Relaxed structures: P42/mnm TiO2(101) on Imm2 SrSi6N8(010)

3 cells of TiO2(101) on 2 of SrSi6N8(010), with [010] along [001]; the film is strained by +4.8% and −4.0% in the plane and −0.3% along its normal. The learned potential PET-MAD placed the film on the substrate, for up to three pairs of terminations. DFT then relaxed up to 6 Å on each side of the interface, with the rest of the substrate held and the rest of the film rigid, and the same atoms of each slab alone.

The interface (64 N, 96 O, 48 Si, 8 Sr and 48 Ti atoms), relaxed in r2SCAN+rVV10:
264
Lattice="4.8067 0 0 0 15.7263 0 0 0 50.4" pbc="T T F"
N 2.942 1.517 6.507
N 2.941 6.347 6.505
N 2.942 9.38 6.507
N 2.941 14.21 6.505
N 0.566 0.003 6.591
N 0.566 7.866 6.591
Si 2.269 0.001 6.975
Si 4.491 1.415 7.008
Si 4.492 6.452 7.005
Si 2.269 7.864 6.975
Si 4.491 9.278 7.008
Si 4.492 14.315 7.005
Sr 2.422 3.936 8.143
Sr 2.422 11.799 8.143
N 0.28 2.337 8.239
N 0.281 5.532 8.237
N 0.28 10.2 8.239
N 0.281 13.395 8.237
Si 2.309 0 9.384
Si 2.309 7.863 9.384
Si 4.748 1.608 9.75
Si 4.749 6.256 9.749
Si 4.748 9.471 9.75
Si 4.749 14.119 9.749
N 0.639 0 9.921
N 0.639 7.864 9.921
N 3.047 1.431 10.062
N 3.048 6.43 10.062
N 3.047 9.294 10.062
N 3.048 14.294 10.062
N 0.65 2.502 11.043
N 0.65 5.361 11.043
N 0.65 10.366 11.043
N 0.65 13.225 11.043
N 3.057 3.931 11.165
N 3.057 11.794 11.165
Si 2.355 2.335 11.383
Si 2.356 5.527 11.383
Si 2.355 10.198 11.383
Si 2.356 13.391 11.383
Si 4.715 3.932 11.69
Si 4.715 11.795 11.69
Sr 0 0 12.867
N 2.671 1.637 12.867
N 2.671 6.226 12.867
Sr 0 7.863 12.867
N 2.671 9.501 12.867
N 2.671 14.089 12.867
Si 4.715 3.932 14.044
Si 4.715 11.795 14.044
Si 2.349 2.332 14.354
Si 2.349 5.532 14.354
Si 2.349 10.195 14.354
Si 2.349 13.395 14.354
N 3.054 3.932 14.569
N 3.054 11.795 14.569
N 0.646 2.5 14.696
N 0.646 5.363 14.696
N 0.646 10.363 14.696
N 0.646 13.226 14.696
N 3.05 1.431 15.672
N 3.05 6.432 15.672
N 3.05 9.294 15.672
N 3.05 14.295 15.672
N 0.65 0 15.799
N 0.65 7.863 15.799
Si 4.753 1.6 16.014
Si 4.753 6.263 16.014
Si 4.753 9.463 16.014
Si 4.753 14.126 16.014
Si 2.312 0 16.324
Si 2.312 7.863 16.324
N 0.268 2.294 17.501
Sr 2.403 3.932 17.501
N 0.268 5.569 17.501
N 0.268 10.157 17.501
Sr 2.403 11.795 17.501
N 0.268 13.432 17.501
Si 2.312 0 18.679
Si 2.312 7.863 18.679
Si 4.734 1.602 18.987
Si 4.744 6.262 18.979
Si 4.772 9.455 18.983
Si 4.757 14.129 18.989
N 0.644 0.004 19.191
N 0.654 7.856 19.201
N 3.042 6.425 19.32
N 3.071 9.286 19.333
N 3.037 1.426 19.368
N 3.059 14.306 19.36
N 0.609 2.521 20.286
N 0.625 5.379 20.302
N 0.692 10.329 20.308
N 0.668 13.204 20.272
N 3.019 3.93 20.439
N 3.087 11.799 20.451
Si 2.329 5.542 20.648
Si 2.292 2.318 20.688
Si 2.404 10.194 20.66
Si 2.352 13.398 20.675
Si 4.691 3.946 20.942
Si 4.765 11.777 20.935
Sr 0.061 7.882 22.032
Sr 4.62 0.062 22.145
N 2.588 6.354 22.109
N 2.826 9.503 22.134
N 2.428 1.541 22.177
N 2.578 14.094 22.181
Si 4.593 3.933 23.282
Si 0.058 11.74 23.26
N 2.862 3.914 23.423
Si 2.244 5.536 23.526
Si 2.054 2.335 23.627
Si 2.491 10.176 23.621
N 3.209 11.824 23.739
Si 2.265 13.374 23.659
N 0.363 2.487 24.032
N 0.829 10.367 24.004
N 0.622 5.261 24.094
N 0.595 13.175 24.055
O 2.685 6.417 24.932
O 2.868 14.323 24.934
O 2.579 1.399 24.969
O 2.962 9.263 24.975
Ti 4.086 12.96 25.716
O 3.099 3.984 25.828
Ti 4.072 2.58 25.856
O 2.326 11.937 25.916
Ti 1.384 5.168 25.987
Ti 3.749 7.799 26.024
Ti 1.379 10.509 26.013
Ti 1.678 15.653 26.057
O 0.148 0.863 26.612
O 0.492 8.72 26.639
O 4.662 11.383 26.645
O 0.656 14.055 26.619
O 0.744 3.535 26.702
O 4.78 6.196 26.692
O 2.9 7.665 27.554
O 2.51 15.54 27.583
O 3.11 2.366 27.749
O 2.303 5.162 27.846
O 2.359 10.226 27.779
O 3.154 13.052 27.858
Ti 4.086 0.894 28.426
Ti 1.724 3.469 28.37
Ti 1.348 8.759 28.427
Ti 3.739 11.405 28.385
Ti 1.509 13.869 28.405
Ti 3.925 6.031 28.451
O 0.697 1.923 29.12
O 4.74 4.522 29.12
O 4.753 9.796 29.133
O 0.688 12.367 29.098
O 0.037 15.012 29.149
O 0.588 7.152 29.164
O 3.076 0.847 30.113
O 2.374 8.703 30.122
O 2.39 3.473 30.182
O 3.058 6.107 30.185
O 3.046 11.349 30.177
O 2.363 13.97 30.172
Ti 1.516 1.886 30.875
Ti 3.921 4.508 30.874
Ti 1.516 7.128 30.875
Ti 3.921 9.75 30.874
Ti 1.516 12.37 30.875
Ti 3.921 14.992 30.874
O 0.616 0.352 31.621
O 0.014 2.975 31.621
O 0.616 5.594 31.621
O 0.014 8.217 31.621
O 0.616 10.836 31.621
O 0.014 13.459 31.621
O 2.418 1.876 32.605
O 3.018 4.498 32.606
O 2.418 7.118 32.605
O 3.018 9.74 32.606
O 2.418 12.361 32.605
O 3.018 14.982 32.606
Ti 1.516 0.347 33.353
Ti 3.921 2.969 33.352
Ti 1.516 5.589 33.353
Ti 3.921 8.211 33.352
Ti 1.516 10.831 33.353
Ti 3.921 13.453 33.352
O 0.014 1.436 34.099
O 0.616 4.055 34.099
O 0.014 6.678 34.099
O 0.616 9.297 34.099
O 0.014 11.92 34.099
O 0.616 14.539 34.099
O 2.418 0.337 35.083
O 3.018 2.959 35.084
O 2.418 5.579 35.083
O 3.018 8.201 35.084
O 2.418 10.822 35.083
O 3.018 13.443 35.084
Ti 3.921 1.43 35.83
Ti 1.516 4.05 35.831
Ti 3.921 6.672 35.83
Ti 1.516 9.292 35.831
Ti 3.921 11.914 35.83
Ti 1.516 14.534 35.831
O 0.616 2.516 36.576
O 0.014 5.139 36.576
O 0.616 7.758 36.576
O 0.014 10.381 36.576
O 0.616 13 36.576
O 0.014 15.623 36.576
O 3.018 1.42 37.561
O 2.418 4.04 37.561
O 3.018 6.662 37.561
O 2.418 9.283 37.561
O 3.018 11.904 37.561
O 2.418 14.525 37.561
Ti 1.516 2.511 38.308
Ti 3.921 5.133 38.308
Ti 1.516 7.753 38.308
Ti 3.921 10.375 38.308
Ti 1.516 12.995 38.308
Ti 3.921 15.617 38.308
O 0.651 0.95 39.04
O 4.785 3.572 39.04
O 0.651 6.192 39.04
O 4.785 8.814 39.04
O 0.651 11.434 39.04
O 4.785 14.056 39.04
O 2.396 2.51 40.055
O 3.04 5.129 40.055
O 2.396 7.752 40.055
O 3.04 10.371 40.055
O 2.396 12.994 40.055
O 3.04 15.614 40.055
Ti 1.613 0.958 40.809
Ti 3.824 3.579 40.809
Ti 1.613 6.2 40.809
Ti 3.824 8.821 40.809
Ti 1.613 11.442 40.809
Ti 3.824 14.063 40.809
O 0.004 1.968 41.442
O 0.625 4.589 41.444
O 0.004 7.21 41.442
O 0.625 9.831 41.444
O 0.004 12.453 41.442
O 0.625 15.073 41.444
O 2.395 0.895 42.539
O 3.041 3.516 42.54
O 2.395 6.138 42.539
O 3.041 8.758 42.54
O 2.395 11.38 42.539
O 3.041 14 42.54
Ti 4.135 1.872 43.128
Ti 1.302 4.493 43.129
Ti 4.135 7.114 43.128
Ti 1.302 9.736 43.129
Ti 4.135 12.357 43.128
Ti 1.302 14.978 43.129
O 0.07 0.424 43.906
O 0.563 3.042 43.904
O 0.07 5.666 43.906
O 0.563 8.284 43.904
O 0.07 10.908 43.906
O 0.563 13.526 43.904

The strained slab of P42/mnm TiO2(101) alone (96 O and 48 Ti atoms), relaxed in r2SCAN+rVV10:
144
Lattice="4.8067 0 0 0 15.7263 0 0 0 32" pbc="T T F"
O 2.48 1.357 6.692
O 2.948 3.978 6.692
O 2.481 6.599 6.692
O 2.947 9.22 6.692
O 2.479 11.841 6.692
O 2.949 14.462 6.691
Ti 3.714 2.537 7.452
Ti 1.715 5.157 7.452
Ti 3.714 7.78 7.452
Ti 1.713 10.399 7.453
Ti 3.713 13.019 7.452
Ti 1.715 15.641 7.452
O 4.792 0.866 8.059
O 0.636 3.486 8.059
O 4.792 6.107 8.059
O 0.636 8.729 8.058
O 4.791 11.35 8.058
O 0.637 13.97 8.059
O 3.037 2.441 9.147
O 2.391 5.062 9.148
O 3.036 7.683 9.147
O 2.39 10.304 9.148
O 3.037 12.925 9.147
O 2.391 15.546 9.147
Ti 4.003 0.818 9.784
Ti 1.426 3.439 9.784
Ti 4.003 6.06 9.783
Ti 1.426 8.681 9.785
Ti 4.002 11.303 9.785
Ti 1.425 13.924 9.784
O 0.64 1.885 10.536
O 4.787 4.506 10.535
O 0.64 7.127 10.536
O 4.787 9.748 10.535
O 0.64 12.369 10.535
O 4.787 14.99 10.535
O 3.054 0.834 11.551
O 2.373 3.454 11.551
O 3.054 6.076 11.551
O 2.373 8.697 11.551
O 3.054 11.318 11.551
O 2.374 13.938 11.551
Ti 1.511 1.886 12.284
Ti 3.917 4.508 12.283
Ti 1.511 7.128 12.284
Ti 3.917 9.75 12.283
Ti 1.511 12.37 12.284
Ti 3.917 14.992 12.283
O 0.612 0.352 13.029
O 0.01 2.975 13.029
O 0.612 5.594 13.029
O 0.01 8.217 13.029
O 0.612 10.836 13.029
O 0.01 13.459 13.029
O 2.414 1.876 14.014
O 3.014 4.498 14.014
O 2.414 7.118 14.014
O 3.014 9.74 14.014
O 2.414 12.36 14.014
O 3.014 14.982 14.014
Ti 1.511 0.347 14.761
Ti 3.917 2.969 14.761
Ti 1.511 5.589 14.761
Ti 3.917 8.211 14.761
Ti 1.511 10.831 14.761
Ti 3.917 13.453 14.761
O 0.01 1.436 15.507
O 0.612 4.055 15.507
O 0.01 6.678 15.507
O 0.612 9.297 15.507
O 0.01 11.92 15.507
O 0.612 14.539 15.507
O 2.414 0.337 16.491
O 3.014 2.959 16.492
O 2.414 5.579 16.491
O 3.014 8.201 16.492
O 2.414 10.821 16.491
O 3.014 13.443 16.492
Ti 3.917 1.43 17.238
Ti 1.511 4.05 17.239
Ti 3.917 6.672 17.238
Ti 1.511 9.292 17.239
Ti 3.917 11.914 17.238
Ti 1.511 14.534 17.239
O 0.612 2.516 17.985
O 0.01 5.139 17.985
O 0.612 7.758 17.985
O 0.01 10.381 17.985
O 0.612 13 17.985
O 0.01 15.623 17.985
O 3.014 1.42 18.97
O 2.414 4.04 18.969
O 3.014 6.662 18.97
O 2.414 9.282 18.969
O 3.014 11.904 18.97
O 2.414 14.525 18.969
Ti 1.511 2.511 19.717
Ti 3.917 5.133 19.716
Ti 1.511 7.753 19.717
Ti 3.917 10.375 19.716
Ti 1.511 12.995 19.717
Ti 3.917 15.617 19.716
O 0.647 0.95 20.449
O 4.78 3.572 20.449
O 0.647 6.192 20.449
O 4.78 8.814 20.449
O 0.647 11.434 20.449
O 4.78 14.056 20.449
O 2.392 2.51 21.463
O 3.035 5.129 21.464
O 2.392 7.752 21.463
O 3.035 10.371 21.464
O 2.392 12.994 21.463
O 3.035 15.614 21.464
Ti 1.609 0.958 22.217
Ti 3.819 3.579 22.217
Ti 1.609 6.2 22.217
Ti 3.819 8.821 22.217
Ti 1.609 11.442 22.217
Ti 3.819 14.063 22.217
O 4.806 1.968 22.851
O 0.621 4.589 22.852
O 4.806 7.21 22.851
O 0.621 9.831 22.852
O 4.806 12.453 22.851
O 0.621 15.073 22.852
O 2.39 0.895 23.948
O 3.037 3.516 23.948
O 2.39 6.137 23.948
O 3.037 8.758 23.948
O 2.39 11.38 23.948
O 3.037 14 23.948
Ti 4.13 1.872 24.536
Ti 1.297 4.493 24.537
Ti 4.13 7.114 24.536
Ti 1.297 9.735 24.537
Ti 4.13 12.357 24.536
Ti 1.297 14.977 24.537
O 0.066 0.424 25.315
O 0.558 3.042 25.313
O 0.066 5.666 25.315
O 0.558 8.284 25.313
O 0.066 10.908 25.315
O 0.558 13.526 25.313
